Relaxed structures from a DFT study of interstitial Ni in InAl7N8 (Cm)

They can include metastable forms and reference structures, such as a clean host or a free molecule. Learned potentials proposed many of the starting structures, and made any amorphous part.

A periodic cell (Al28In4N32Ni, charge +2, atomic moments summing to 1.9 μB), relaxed in r2SCAN:
65
Lattice="-5.0701 6.3149 5.4776 5.0701 6.3149 -5.4776 -5.1002 6.3149 -5.4806" pbc="T T T"
Al 0.022 11.09 -8.186
N -0.745 9.484 -7.44
N -0.591 12.643 -7.303
Al -2.495 12.654 -7.315
Al -2.6 15.799 -7.33
Al -2.729 9.484 -7.108
In -5.064 6.344 -5.503
N -2.959 6.331 -5.477
Al -0.068 6.356 -5.461
N 1.88 6.431 -5.516
In 0.021 9.483 -5.462
N 2.125 9.483 -5.498
In -5.066 12.623 -5.502
N -2.96 12.637 -5.477
Al -0.068 12.611 -5.461
Al -5.038 15.799 -5.515
N -3.128 15.799 -5.473
Al -5.157 9.484 -5.407
N -3.212 9.484 -5.343
N -0.68 7.807 -4.468
Al -2.55 7.893 -4.479
Al 2.544 7.936 -4.525
N -5.755 7.996 -4.454
N -5.755 10.972 -4.454
Al -2.549 11.075 -4.479
N -0.679 11.16 -4.468
Al -2.514 14.221 -4.545
N -5.774 14.341 -4.476
N -5.774 17.256 -4.477
N -3.159 4.72 -2.747
N 1.943 4.741 -2.74
Al -0.008 4.757 -2.734
Al -5.088 7.923 -2.716
N -3.174 7.919 -2.676
Al -0.003 7.885 -2.735
N 1.906 7.883 -2.726
Al -5.088 11.045 -2.715
N -3.174 11.049 -2.676
Al -0.003 11.082 -2.735
Al -5.048 14.192 -2.708
N -3.16 14.248 -2.747
N -0.695 6.321 -1.968
N -5.786 9.484 -1.969
N -0.695 12.646 -1.969
Al -2.583 6.302 -1.861
Al -2.583 12.666 -1.861
Al -2.475 3.169 -1.845
N -0.54 3.169 -1.807
Al -2.468 9.484 -1.82
N -0.557 9.484 -1.828
Al -7.565 12.629 -1.837
N -5.661 12.64 -1.825
N -3.19 6.221 -0.038
In -5.069 9.484 -0.02
N -2.924 9.484 0.053
Al -2.636 7.717 0.839
Al -2.636 11.251 0.839
Al -7.584 11.061 0.932
Al -2.526 4.716 0.952
N -5.7 7.786 0.999
N -5.7 11.181 0.999
Ni -1.765 9.484 1.829
Al -5.077 7.896 2.744
N -3.126 7.912 2.737
N -3.163 4.77 2.752

A periodic cell (Al28In4N32Ni, charge +4), relaxed in r2SCAN:
65
Lattice="-5.0701 6.3149 5.4776 5.0701 6.3149 -5.4776 -5.1002 6.3149 -5.4806" pbc="T T T"
Al 0.036 11.085 -8.157
N -0.8 9.459 -7.499
Al -2.488 12.645 -7.297
N -0.598 12.616 -7.291
Al -2.604 15.774 -7.322
Al -2.764 9.459 -7.054
In -5.085 6.335 -5.494
N -2.991 6.301 -5.461
Al -0.075 6.338 -5.457
N 1.87 6.417 -5.511
N 2.097 9.459 -5.496
In -5.085 12.582 -5.495
N -2.992 12.616 -5.461
Al -0.076 12.581 -5.456
Al -5.019 15.773 -5.532
N -3.132 15.773 -5.462
Al -5.168 9.458 -5.387
In 0.001 9.458 -5.445
N -3.231 9.458 -5.313
N -0.698 7.784 -4.47
Al -2.566 7.87 -4.454
Al 2.527 7.914 -4.517
Al -2.566 11.047 -4.454
N -0.697 11.134 -4.47
Al -2.518 14.197 -4.535
N -5.77 7.962 -4.432
N -5.77 10.954 -4.433
N -5.836 14.382 -4.423
N -5.835 17.165 -4.423
N 1.973 4.668 -2.754
N -3.164 4.692 -2.741
Al -0.031 4.718 -2.727
Al -5.088 7.9 -2.693
Al -0.006 7.859 -2.731
N 1.899 7.851 -2.72
Al -5.088 11.015 -2.694
Al -0.007 11.057 -2.731
Al -5.036 14.147 -2.679
N -3.166 14.224 -2.741
N -3.174 7.894 -2.645
N -3.175 11.024 -2.646
N -0.691 6.293 -1.955
N -0.689 12.625 -1.956
Al -2.589 6.269 -1.85
N -5.784 9.458 -1.948
Al -2.483 3.142 -1.834
N -0.54 3.145 -1.791
Al -2.453 9.459 -1.82
N -0.556 9.458 -1.819
Al -7.558 12.587 -1.82
N -5.667 12.614 -1.814
Al -2.588 12.647 -1.85
N -3.201 6.185 -0.033
In -5.101 9.457 -0.003
N -2.907 9.459 0.124
Al -2.684 7.661 0.839
Al -2.685 11.255 0.838
Al -7.588 11.035 0.942
Al -2.543 4.688 0.96
N -5.699 7.755 1.007
N -5.698 11.163 1.007
Ni -1.814 9.459 1.841
N -3.098 7.934 2.725
N -3.171 4.751 2.757
Al -5.101 7.886 2.75

A periodic cell (Al28In4N32Ni), relaxed in r2SCAN:
65
Lattice="-5.0701 6.3149 5.4776 5.0701 6.3149 -5.4776 -5.1002 6.3149 -5.4806" pbc="T T T"
Al -0.003 11.053 -8.209
N -0.687 9.489 -7.462
Al -2.543 9.578 -7.388
Al -2.506 12.646 -7.296
N -0.588 12.628 -7.289
Al -2.61 15.775 -7.294
Ni -3.464 7.894 -6.338
N 1.915 6.318 -5.453
In -0.022 9.471 -5.486
N 2.092 9.466 -5.471
In -5.074 12.607 -5.481
N -2.969 12.643 -5.47
Al -0.032 6.303 -5.439
N -3.14 9.578 -5.412
Al -0.025 12.632 -5.436
Al -5.109 15.784 -5.442
N -3.164 15.773 -5.447
Al 2.515 7.896 -4.512
N -5.765 10.934 -4.461
Al -2.524 11.086 -4.507
N -0.648 11.164 -4.464
Al -2.543 14.207 -4.52
N -5.738 14.309 -4.483
N -5.751 17.252 -4.464
N -0.618 7.775 -4.437
Al -2.471 7.862 -4.397
N -5.792 8.003 -4.43
N -3.177 4.718 -2.707
Al -0.021 4.759 -2.721
N 1.902 4.797 -2.738
Al -5.106 7.911 -2.711
N -3.184 7.908 -2.669
Al 0.01 7.875 -2.693
N 1.907 7.878 -2.694
Al -5.079 11.013 -2.732
N -3.179 11.032 -2.709
Al -0.015 11.066 -2.72
Al -5.094 14.224 -2.74
N -3.187 14.227 -2.717
N -0.714 6.318 -1.952
N -0.75 12.609 -1.975
N -5.794 9.474 -1.946
Al -7.516 12.53 -1.874
Al -2.516 3.154 -1.821
N -0.613 3.181 -1.831
Al -2.599 6.301 -1.81
Al -2.488 9.485 -1.819
N -0.57 9.472 -1.813
N -5.627 12.615 -1.831
Al -2.624 12.631 -1.828
Al -0.042 3.146 0.038
N -3.148 6.305 0.022
In -5.055 9.463 0.004
N -2.948 9.482 -0.001
N -7.992 12.548 0.043
In -0.034 12.625 0
Al -2.539 4.724 0.944
Al -2.511 7.891 0.916
Al -2.531 11.063 0.936
N -5.74 7.782 1.011
Al -7.6 11.009 0.973
N -5.723 11.15 1.013
N -3.152 7.887 2.663
N -3.169 4.721 2.754
Al -5.104 7.874 2.761

A periodic cell (Al28In4N32Ni, charge -2), relaxed in r2SCAN:
65
Lattice="-5.0701 6.3149 5.4776 5.0701 6.3149 -5.4776 -5.1002 6.3149 -5.4806" pbc="T T T"
Al -0.02 11.081 -8.239
N -0.683 9.498 -7.501
Al -2.542 9.54 -7.364
Al -2.503 12.647 -7.271
N -0.585 12.633 -7.258
Al -2.608 15.785 -7.288
Ni -3.503 7.798 -6.296
N 1.795 6.314 -5.455
In 4.991 6.388 -5.509
In -0.065 9.495 -5.513
N 2.037 9.476 -5.496
In -5.072 12.577 -5.467
Al -0.276 6.289 -5.437
N -3.03 9.57 -5.438
N -2.965 12.65 -5.445
Al -5.106 15.836 -5.448
N -3.152 15.799 -5.436
Al 2.384 7.886 -4.504
N -5.748 10.86 -4.515
Al -2.5 11.082 -4.502
N -0.628 11.183 -4.463
Al -2.517 14.217 -4.499
N -5.717 14.33 -4.533
N -5.785 17.294 -4.482
Al -2.438 7.858 -4.415
N -0.564 7.853 -4.377
N -5.979 8.029 -4.341
Al -5.087 10.984 -2.78
Al -5.094 14.239 -2.786
Al 0.003 4.741 -2.675
N -3.194 4.751 -2.739
N 1.922 4.793 -2.7
Al -5.14 7.913 -2.723
N -3.191 7.91 -2.676
Al 0.008 7.895 -2.651
N -3.208 10.993 -2.734
Al -0.034 11.097 -2.706
N -3.21 14.258 -2.733
N 1.878 7.875 -2.63
N -5.575 12.614 -1.973
N -0.917 12.575 -2.039
N -0.716 6.32 -1.941
N -5.795 9.483 -1.917
Al -7.478 12.539 -1.896
Al -2.545 3.173 -1.833
N -0.674 3.21 -1.831
Al -2.6 6.309 -1.818
Al -2.491 9.489 -1.827
N -0.576 9.494 -1.8
Al -2.736 12.625 -1.826
Al -0.034 2.987 -0.004
N -3.127 6.307 0.022
In -5.022 9.421 0.019
N -2.928 9.487 -0.009
N -7.357 12.557 -0.003
Al -5.076 6.329 0.069
Al -2.527 4.692 0.929
Al -2.487 7.906 0.913
Al -2.578 11.097 0.932
Al -7.509 11.018 0.97
N -5.714 7.773 1.061
N -5.629 11.051 1.085
N -3.165 4.721 2.74
N -3.109 7.904 2.654
Al -5.094 7.847 2.886

A periodic cell (Al28In4N32Ni, charge -1, atomic moments summing to 0.6 μB), relaxed in r2SCAN:
65
Lattice="-5.0701 6.3149 5.4776 5.0701 6.3149 -5.4776 -5.1002 6.3149 -5.4806" pbc="T T T"
Al -0.01 11.074 -8.227
N -0.682 9.5 -7.489
Al -2.539 9.561 -7.379
Al -2.505 12.647 -7.284
N -0.587 12.631 -7.266
Al -2.609 15.778 -7.285
Ni -3.495 7.875 -6.342
N 1.871 6.317 -5.453
In -0.047 9.477 -5.505
N 2.062 9.465 -5.477
In -5.07 12.584 -5.479
N -2.963 12.649 -5.457
Al -0.099 6.296 -5.442
N -3.073 9.586 -5.419
Al -5.102 15.806 -5.449
N -3.155 15.774 -5.438
Al 2.458 7.893 -4.5
N -5.754 10.89 -4.487
Al -2.507 11.09 -4.501
N -0.632 11.168 -4.468
Al -2.525 14.209 -4.502
N -5.718 14.315 -4.51
N -5.74 17.293 -4.491
N -0.609 7.792 -4.429
Al -2.47 7.864 -4.42
N -5.885 8.016 -4.36
Al -5.102 14.228 -2.758
N -3.191 4.732 -2.715
Al -0.013 4.757 -2.712
N 1.915 4.797 -2.727
Al -5.122 7.916 -2.699
N -3.189 7.91 -2.677
Al 0.002 7.88 -2.687
N 1.885 7.877 -2.663
Al -5.09 10.996 -2.749
N -3.202 11.015 -2.721
Al -0.021 11.068 -2.722
N -3.204 14.235 -2.719
N -0.715 6.32 -1.952
N -0.835 12.567 -2.015
N -5.794 9.479 -1.914
Al -7.51 12.541 -1.877
N -5.616 12.612 -1.867
Al -2.538 3.165 -1.824
N -0.66 3.217 -1.845
Al -2.599 6.305 -1.818
Al -2.492 9.487 -1.828
N -0.574 9.473 -1.814
Al -2.672 12.623 -1.829
In -0.03 0.067 -0.033
Al -0.026 3.053 0.008
N -3.134 6.304 0.018
In -5.032 9.444 0.031
N -2.928 9.489 -0.007
N -7.811 12.536 0.039
Al -5.082 6.325 0.062
Al -2.531 4.707 0.938
Al -2.49 7.896 0.906
Al -2.531 11.081 0.931
Al -7.569 11.004 0.98
N -5.692 11.122 1.031
N -5.719 7.777 1.055
N -3.109 7.895 2.643
N -3.165 4.72 2.751
Al -5.091 7.861 2.85

A periodic cell (Al28In4N32Ni, charge +1, atomic moments summing to 0.9 μB), relaxed in r2SCAN:
65
Lattice="-5.0701 6.3149 5.4776 5.0701 6.3149 -5.4776 -5.1002 6.3149 -5.4806" pbc="T T T"
Al 0.012 11.051 -8.206
N -0.662 9.482 -7.45
Al -2.492 9.601 -7.408
Al -2.501 12.649 -7.301
N -0.584 12.622 -7.297
Al -2.608 15.771 -7.301
Ni -3.572 7.955 -6.363
N -2.958 6.306 -5.47
N 1.933 6.315 -5.454
In 0.012 9.473 -5.476
N 2.122 9.468 -5.474
In -5.072 12.618 -5.484
N -2.969 12.63 -5.475
N -3.165 15.792 -5.454
Al -0.007 6.308 -5.435
N -3.17 9.541 -5.399
Al -0.031 12.625 -5.449
Al -5.111 15.773 -5.442
Al 2.525 7.893 -4.51
Al -2.526 11.085 -4.495
N -0.652 11.157 -4.465
Al -2.55 14.211 -4.537
N -5.745 14.306 -4.47
N -5.754 17.228 -4.45
N -0.611 7.779 -4.442
Al -2.448 7.859 -4.376
N -5.772 7.996 -4.436
N -5.776 10.968 -4.44
N -3.161 4.724 -2.719
Al -0.014 4.758 -2.722
N 1.908 4.794 -2.737
Al -5.099 7.908 -2.707
N -3.178 7.904 -2.667
Al 0.015 7.872 -2.69
N 1.911 7.876 -2.7
Al -5.074 11.018 -2.721
N -3.176 11.027 -2.704
Al -0.015 11.053 -2.721
Al -5.076 14.219 -2.738
N -3.172 14.225 -2.725
N -0.709 6.312 -1.952
N -5.793 9.473 -1.955
N -0.739 12.606 -1.977
Al -7.497 12.513 -1.878
Al -2.504 3.152 -1.831
N -0.577 3.156 -1.82
Al -2.591 6.299 -1.801
Al -2.489 9.479 -1.806
N -0.574 9.466 -1.808
N -5.624 12.621 -1.816
Al -2.62 12.629 -1.833
N -3.155 6.304 0.027
In -5.063 9.475 -0.005
N -2.957 9.472 0.015
In -0.083 12.589 0.011
Al -0.112 3.187 0.078
Al -2.516 7.879 0.917
Al -2.533 11.054 0.938
Al -2.545 4.734 0.95
N -5.751 7.782 0.979
Al -7.603 11.031 0.958
N -5.731 11.163 1.01
Al -5.148 7.857 2.711
N -3.169 7.861 2.699
N -3.171 4.723 2.759

A periodic cell (Al28In4N32Ni, charge +3, atomic moments summing to 0.9 μB), relaxed in r2SCAN:
65
Lattice="-5.0701 6.3149 5.4776 5.0701 6.3149 -5.4776 -5.1002 6.3149 -5.4806" pbc="T T T"
Al 0.039 11.115 -8.194
N -0.787 9.483 -7.526
N -0.589 12.643 -7.304
Al -2.49 12.664 -7.306
Al -2.595 15.799 -7.325
Al -2.769 9.484 -7.103
N -2.971 6.329 -5.47
In -5.069 6.355 -5.507
Al -0.067 6.359 -5.466
N 1.879 6.435 -5.515
In 0.003 9.484 -5.481
N 2.103 9.484 -5.509
In -5.069 12.612 -5.508
N -2.97 12.639 -5.47
Al -0.067 12.609 -5.466
Al -5.025 15.798 -5.528
N -3.127 15.799 -5.469
Al -5.156 9.483 -5.403
N -3.212 9.484 -5.342
N -0.682 7.813 -4.482
Al -2.553 7.897 -4.474
Al 2.539 7.941 -4.529
N -5.759 7.997 -4.451
N -5.759 10.97 -4.452
Al -2.553 11.071 -4.474
N -0.682 11.155 -4.482
Al -2.511 14.222 -4.546
N -5.787 14.352 -4.466
N -5.787 17.244 -4.466
N -3.155 4.721 -2.748
N 1.948 4.733 -2.742
Al -0.017 4.758 -2.734
Al -5.084 7.926 -2.712
N -3.169 7.923 -2.662
Al 0.004 7.888 -2.742
N 1.912 7.884 -2.728
Al -5.084 11.041 -2.712
N -3.169 11.045 -2.663
Al 0.004 11.08 -2.742
Al -5.031 14.166 -2.717
N -3.155 14.247 -2.748
N -0.691 6.325 -1.969
N -5.772 9.484 -1.952
N -0.692 12.642 -1.97
Al -2.581 6.301 -1.858
Al -2.581 12.667 -1.858
Al -2.473 3.169 -1.847
N -0.535 3.169 -1.809
Al -2.444 9.484 -1.821
N -0.548 9.484 -1.831
Al -7.56 12.618 -1.828
N -5.659 12.639 -1.826
N -3.191 6.217 -0.038
In -5.072 9.484 -0.005
N -2.881 9.483 0.12
Al -2.531 4.711 0.949
Al -2.639 7.677 0.858
Al -7.581 11.061 0.931
Al -2.639 11.29 0.857
N -5.694 7.783 0.996
N -5.694 11.185 0.996
Ni -1.778 9.483 1.81
N -3.159 4.769 2.75
Al -5.087 7.895 2.743
N -3.122 7.92 2.736

A periodic cell (Al28In4N32Ni, charge +2, atomic moments summing to 1.8 μB), relaxed in r2SCAN:
65
Lattice="-5.0701 6.3149 5.4776 5.0701 6.3149 -5.4776 -5.1002 6.3149 -5.4806" pbc="T T T"
Al -0.062 11.069 -8.241
N -0.725 9.519 -7.46
Al 2.453 9.517 -7.474
Al -2.636 9.519 -7.3
Al -2.556 12.635 -7.307
N -0.639 12.608 -7.274
Al -2.624 15.832 -7.321
N 1.914 6.337 -5.487
N -2.983 6.37 -5.486
Al -0.021 6.354 -5.45
In 0 9.519 -5.518
N 2.226 9.517 -5.519
N -2.984 12.665 -5.488
N -3.166 15.832 -5.482
N -2.947 9.518 -5.414
Al -2.428 7.894 -4.572
Al -2.428 11.143 -4.573
Al -2.56 14.249 -4.572
N -0.568 7.823 -4.466
Al 2.453 7.868 -4.5
N -5.784 8.053 -4.455
N -5.784 10.984 -4.453
N -0.568 11.215 -4.465
N -5.764 14.35 -4.501
N -5.763 17.313 -4.501
Ni -4.307 9.517 -3.93
N -3.23 4.794 -2.771
Al -0.041 4.805 -2.771
N -3.232 7.99 -2.777
N -3.233 11.046 -2.778
N -3.23 14.241 -2.771
Al -5.133 14.284 -2.763
N 1.87 4.784 -2.732
Al -5.203 7.821 -2.65
Al -0.007 7.919 -2.707
N 1.905 7.909 -2.702
Al -0.005 11.114 -2.707
Al -5.2 11.215 -2.649
N -0.695 3.203 -1.95
N -0.744 6.356 -1.98
N -5.77 9.516 -2.025
N -0.741 12.677 -1.981
Al -2.623 6.357 -1.86
Al -2.62 12.677 -1.86
Al -2.479 9.517 -1.81
N -0.579 9.516 -1.831
Al -7.626 12.716 -1.827
N -5.708 12.743 -1.797
Al -0.846 3.204 -0.132
In 0.017 0.055 -0.034
In 0.016 6.348 -0.033
Al -5.09 6.368 0.027
N -3.155 6.383 -0.008
In -5.072 9.518 -0.023
N -2.972 9.516 -0.013
Al -0.023 9.517 0.022
Al -2.537 7.955 0.942
Al -7.629 11.1 0.907
Al -2.536 11.079 0.939
Al -2.614 4.852 0.978
N -5.754 7.827 0.966
N -5.753 11.209 0.965
Al -5.111 7.915 2.708
N -3.201 7.938 2.749
N -3.164 4.811 2.777

A periodic cell (Al28In4N32Ni, charge +1, atomic moments summing to 1 μB), relaxed in r2SCAN:
65
Lattice="-5.0701 6.3149 5.4776 5.0701 6.3149 -5.4776 -5.1002 6.3149 -5.4806" pbc="T T T"
Al -0.008 11.043 -8.158
N -0.742 9.492 -7.409
Al -2.503 12.65 -7.256
N -0.588 12.639 -7.273
Al -2.598 15.781 -7.3
Al -2.617 9.467 -7.25
N -2.837 6.297 -5.462
In 0.026 9.483 -5.482
N 2.123 9.46 -5.462
In -5.066 12.631 -5.471
Al -0.012 6.308 -5.398
N 1.991 6.26 -5.424
In -4.902 6.432 -5.379
N -3.156 9.444 -5.422
Al -5.119 9.487 -5.423
N -2.962 12.64 -5.437
Al -0.028 12.64 -5.421
Al -5.054 15.767 -5.382
N -3.132 15.795 -5.444
Al -2.468 7.9 -4.499
Al 2.561 7.873 -4.512
N -5.749 10.952 -4.476
Al -2.532 11.044 -4.528
N -0.656 11.156 -4.467
Al -2.515 14.223 -4.523
N -5.752 14.31 -4.466
N -0.601 7.793 -4.441
N -5.764 8.019 -4.436
N -5.729 17.248 -4.411
N -3.24 11.016 -2.758
Al 0.08 11.099 -2.774
N -3.166 4.725 -2.696
Al -0.032 4.769 -2.662
Al -5.107 7.916 -2.693
N -3.19 7.871 -2.725
Al -0.003 7.901 -2.683
N 1.902 7.874 -2.691
Al -5.138 11.012 -2.736
Al -5.137 14.278 -2.728
N -3.217 14.293 -2.738
N 1.877 4.762 -2.604
N -0.564 12.65 -1.951
N -0.717 6.346 -1.932
Al -2.553 9.422 -1.856
N -5.791 9.47 -1.936
Al -2.902 12.69 -1.925
Al -2.484 3.169 -1.806
N -0.571 3.163 -1.79
Al -2.6 6.312 -1.797
N -0.586 9.543 -1.773
Al -7.535 12.634 -1.833
N -5.574 12.643 -1.799
Ni -1.546 11.15 -0.92
N -3.15 6.32 0.048
In -5.063 9.473 0.011
N -2.951 9.49 0.036
Al -2.511 4.732 0.95
N -5.717 7.797 1.035
Al -2.522 7.89 0.969
Al -7.558 11.034 0.986
Al -2.577 11.008 1.145
N -5.683 11.162 1.051
N -3.102 4.747 2.764
Al -5.057 7.89 2.777
N -3.132 7.89 2.783

A periodic cell (Al28In4N32Ni, charge +1, atomic moments summing to 1 μB), relaxed in r2SCAN:
65
Lattice="-5.0701 6.3149 5.4776 5.0701 6.3149 -5.4776 -5.1002 6.3149 -5.4806" pbc="T T T"
Al -0.013 11.052 -8.15
N -0.729 9.484 -7.42
Al -2.612 9.47 -7.268
N -0.589 12.644 -7.262
Al -2.503 12.651 -7.259
Al -2.596 15.793 -7.293
N -2.909 6.31 -5.467
In 0.012 9.475 -5.473
N 2.116 9.491 -5.455
In -5.067 12.64 -5.474
Al -0.037 6.319 -5.424
N 1.907 6.341 -5.419
In -4.977 6.413 -5.397
Al -5.109 9.495 -5.419
N -3.154 9.471 -5.426
N -2.959 12.651 -5.44
Al -5.014 15.753 -5.364
N -3.118 15.796 -5.429
N -0.648 7.788 -4.453
Al -2.509 7.896 -4.524
Al 2.535 7.92 -4.505
N -5.747 10.96 -4.462
Al -2.532 11.064 -4.523
N -0.653 11.175 -4.474
Al -2.51 14.214 -4.499
N -5.764 8.042 -4.438
N -5.727 14.323 -4.442
N -5.751 17.295 -4.394
Al 0.057 11.062 -2.782
N -3.17 4.719 -2.696
Al -0.029 4.749 -2.676
Al -5.123 7.911 -2.701
N -3.214 7.861 -2.742
Al 0.005 7.855 -2.72
N 1.917 7.882 -2.689
Al -5.111 11.044 -2.722
N -3.206 11.039 -2.735
Al -5.098 14.241 -2.699
N -3.183 14.257 -2.706
N 1.879 4.766 -2.621
N -0.717 6.319 -1.94
Al -2.581 9.394 -1.929
N -0.57 9.437 -1.864
N -5.778 9.482 -1.933
N -0.715 12.595 -1.916
N -0.572 3.146 -1.785
Al -2.489 3.167 -1.801
Al -2.598 6.308 -1.81
Al -7.552 12.637 -1.828
N -5.638 12.638 -1.803
Al -2.675 12.676 -1.839
Ni -1.366 10.956 -0.828
N -3.135 6.344 0.04
In -5.037 9.481 0.015
N -2.888 9.531 -0.006
Al -5.081 6.334 0.052
Al -2.512 4.755 0.952
N -5.703 7.794 1.046
Al -2.498 7.916 0.966
Al -7.576 11.053 0.984
N -5.701 11.159 1.042
Al -2.599 11.108 1.103
N -3.132 4.762 2.769
Al -5.069 7.872 2.791
N -3.155 7.883 2.779

A periodic cell (Al28In4N32Ni, charge +1, atomic moments summing to 1 μB), relaxed in r2SCAN:
65
Lattice="-5.0701 6.3149 5.4776 5.0701 6.3149 -5.4776 -5.1002 6.3149 -5.4806" pbc="T T T"
Al -0.045 11.079 -8.177
N -0.783 9.532 -7.427
Al -2.661 9.5 -7.282
Al -2.526 12.638 -7.262
N -0.605 12.658 -7.262
Al -2.613 15.799 -7.26
Ni 1.217 7.706 -6.372
N 2.07 9.425 -5.461
In -5.101 12.637 -5.469
In -5.069 6.338 -5.44
N -2.937 6.33 -5.439
N 1.993 6.252 -5.37
Al -5.113 9.491 -5.405
N -3.165 9.495 -5.421
In -0.116 9.625 -5.438
N -2.994 12.645 -5.44
Al -5.124 15.806 -5.434
N -3.184 15.797 -5.426
Al -0.259 6.274 -5.335
Al -2.566 7.927 -4.48
Al -2.578 11.08 -4.494
Al -2.547 14.224 -4.513
N -5.787 14.334 -4.492
N -0.67 7.846 -4.431
Al 2.597 7.878 -4.402
N -5.721 8.026 -4.419
N -5.768 10.951 -4.443
N -0.702 11.252 -4.392
N -5.728 17.269 -4.443
Al -5.209 14.308 -2.772
N -3.205 4.737 -2.677
Al -0.01 4.77 -2.68
N 1.887 4.771 -2.681
Al -5.091 7.938 -2.672
N -3.186 7.923 -2.678
Al -0.013 7.901 -2.688
N 1.901 7.89 -2.654
Al -5.105 11.048 -2.699
N -3.192 11.012 -2.698
Al 0.014 11.079 -2.682
N -3.169 14.254 -2.73
N -0.723 6.335 -1.941
N -5.801 9.5 -1.921
Al -2.483 12.524 -1.857
N -0.644 12.646 -1.929
Al -2.449 3.224 -1.839
N -0.561 3.172 -1.774
Al -2.608 6.332 -1.801
Al -2.497 9.47 -1.792
N -0.577 9.498 -1.794
Al -7.599 12.651 -1.811
N -5.649 12.667 -1.781
In -5.058 9.5 0.023
N -2.958 9.474 0.037
N -3.165 6.303 0.052
Al -5.114 6.361 0.067
Al -2.542 4.729 0.976
N -5.739 7.817 1.042
Al -2.555 7.893 0.963
Al -7.667 11.036 0.993
Al -2.512 11.037 1
N -5.8 11.116 1.091
N -3.156 4.757 2.786
Al -5.07 7.901 2.775
N -3.162 7.894 2.786

A periodic cell (Al28In4N32Ni, charge +1, atomic moments summing to 0.9 μB), relaxed in r2SCAN:
65
Lattice="-5.0701 6.3149 5.4776 5.0701 6.3149 -5.4776 -5.1002 6.3149 -5.4806" pbc="T T T"
Al -0.056 11.11 -8.248
N -0.666 9.518 -7.504
Al 2.371 9.518 -7.509
Al -2.569 9.517 -7.326
Al -2.529 12.651 -7.297
N -0.614 12.671 -7.304
Al -2.626 15.833 -7.281
Al -0.019 6.332 -5.466
N 1.909 6.337 -5.468
In -5.084 6.412 -5.482
N -2.974 6.379 -5.472
In -0.087 9.518 -5.505
N 2.156 9.518 -5.525
In -5.081 12.624 -5.481
N -2.973 12.655 -5.473
N -2.689 9.517 -5.438
N -3.185 15.833 -5.447
Ni -4.325 9.517 -4.592
Al -2.558 14.244 -4.56
Al -2.4 7.871 -4.498
Al 2.405 7.864 -4.466
Al -2.401 11.163 -4.499
N -5.767 14.338 -4.505
N -5.767 17.327 -4.504
N -0.534 7.79 -4.444
N -5.853 8.075 -4.449
N -5.852 10.96 -4.449
N -0.534 11.245 -4.445
N -3.236 4.817 -2.773
Al -0.046 4.798 -2.756
Al -5.127 14.241 -2.771
N -3.237 14.219 -2.774
N 1.88 4.78 -2.717
Al -0.011 7.911 -2.675
N 1.886 7.914 -2.664
Al -5.13 7.954 -2.698
N -3.182 7.954 -2.726
Al -5.13 11.082 -2.699
N -3.182 11.081 -2.727
Al -0.011 11.124 -2.675
N -0.777 3.203 -1.991
N -0.73 6.339 -1.949
N -5.815 9.518 -1.942
N -0.731 12.696 -1.949
Al -2.613 6.359 -1.833
Al -2.503 9.518 -1.825
N -0.589 9.517 -1.819
Al -7.6 12.699 -1.819
N -5.685 12.68 -1.826
Al -2.614 12.676 -1.833
Al -1.017 3.202 -0.182
Al -5.088 6.388 0.011
N -3.159 6.384 0.011
In -5.077 9.518 0.004
N -2.972 9.518 -0.002
Al -0.036 9.518 0.033
Al -2.537 7.952 0.943
Al -7.628 11.105 0.918
Al -2.538 11.084 0.942
Al -2.665 4.856 1.011
N -5.755 7.822 0.982
N -5.755 11.213 0.982
Al -5.117 7.922 2.722
N -3.184 4.807 2.814
N -3.191 7.94 2.762
